Relaxed crystal structures

LiMnWF6 (P-421m), relaxed in r2SCAN+U:
{"group": "P-42_1m", "cell": {"a": 4.796, "c": 9.83}, "sites": [["W", "2c", 0, 0.5, 0.0861], ["Mn", "2c", 0, 0.5, 0.4264], ["Li", "2c", 0, 0.5, 0.7286], ["F", "4e", 0.3074, 0.8074, 0.0828], ["F", "4e", 0.3029, 0.8029, 0.7576], ["F", "4e", 0.3033, 0.8033, 0.4086]]}

Mn2PtReF12 (R-3), relaxed in r2SCAN+U:
{"group": "R-3", "cell": {"a": 5.138, "c": 28.508}, "sites": [["Re", "3a", 0, 0, 0], ["Pt", "3b", 0, 0, 0.5], ["Mn", "6c", 0, 0, 0.2487], ["F", "18f", 0.7061, 0.6787, 0.0404], ["F", "18f", 0.7013, 0.6836, 0.54]]}

Ba3BiMnF5 (R-3m), relaxed in r2SCAN+U:
{"group": "R-3m", "cell": {"a": 4.507, "c": 78.312}, "sites": [["Ba", "6c", 0, 0, 0.055], ["Ba", "6c", 0, 0, 0.4332], ["Ba", "6c", 0, 0, 0.1889], ["Mn", "6c", 0, 0, 0.3446], ["Bi", "6c", 0, 0, 0.3082], ["F", "6c", 0, 0, 0.3995], ["F", "6c", 0, 0, 0.089], ["F", "6c", 0, 0, 0.2228], ["F", "6c", 0, 0, 0.4672], ["F", "6c", 0, 0, 0.155]]}

Ba3BiMnF5 (R-3m), relaxed in r2SCAN:
{"group": "R-3m", "cell": {"a": 4.483, "c": 78.453}, "sites": [["Ba", "6c", 0, 0, 0.0547], ["Ba", "6c", 0, 0, 0.433], ["Ba", "6c", 0, 0, 0.189], ["Mn", "6c", 0, 0, 0.344], ["Bi", "6c", 0, 0, 0.3087], ["F", "6c", 0, 0, 0.3993], ["F", "6c", 0, 0, 0.0887], ["F", "6c", 0, 0, 0.2229], ["F", "6c", 0, 0, 0.4669], ["F", "6c", 0, 0, 0.1551]]}

Sr3BiMnF5 (P4/nmm), relaxed in r2SCAN:
{"group": "P4/nmm", "origin": 2, "cell": {"a": 4.193, "c": 21.474}, "sites": [["Mn", "2a", 0.75, 0.25, 0], ["Bi", "2c", 0.25, 0.25, 0.0857], ["Sr", "2c", 0.25, 0.25, 0.8286], ["Sr", "2c", 0.25, 0.25, 0.3011], ["Sr", "2c", 0.25, 0.25, 0.5663], ["F", "4f", 0.75, 0.25, 0.2356], ["F", "4f", 0.75, 0.25, 0.3675], ["F", "2b", 0.75, 0.25, 0.5]]}

Ba5Mn2Te2F10 (R-3m), relaxed in r2SCAN:
{"group": "R-3m", "cell": {"a": 4.372, "c": 78.05}, "sites": [["Ba", "6c", 0, 0, 0.2583], ["Ba", "6c", 0, 0, 0.1207], ["Ba", "3b", 0, 0, 0.5], ["Mn", "6c", 0, 0, 0.3443], ["Te", "6c", 0, 0, 0.3095], ["F", "6c", 0, 0, 0.3978], ["F", "6c", 0, 0, 0.0867], ["F", "6c", 0, 0, 0.2243], ["F", "6c", 0, 0, 0.4656], ["F", "6c", 0, 0, 0.1552]]}

Ba5Mn2Te2F10 (R-3m), relaxed in r2SCAN+U:
{"group": "R-3m", "cell": {"a": 4.396, "c": 77.873}, "sites": [["Ba", "6c", 0, 0, 0.258], ["Ba", "6c", 0, 0, 0.1209], ["Ba", "3b", 0, 0, 0.5], ["Mn", "6c", 0, 0, 0.3449], ["Te", "6c", 0, 0, 0.309], ["F", "6c", 0, 0, 0.3982], ["F", "6c", 0, 0, 0.0868], ["F", "6c", 0, 0, 0.2241], ["F", "6c", 0, 0, 0.4656], ["F", "6c", 0, 0, 0.1553]]}
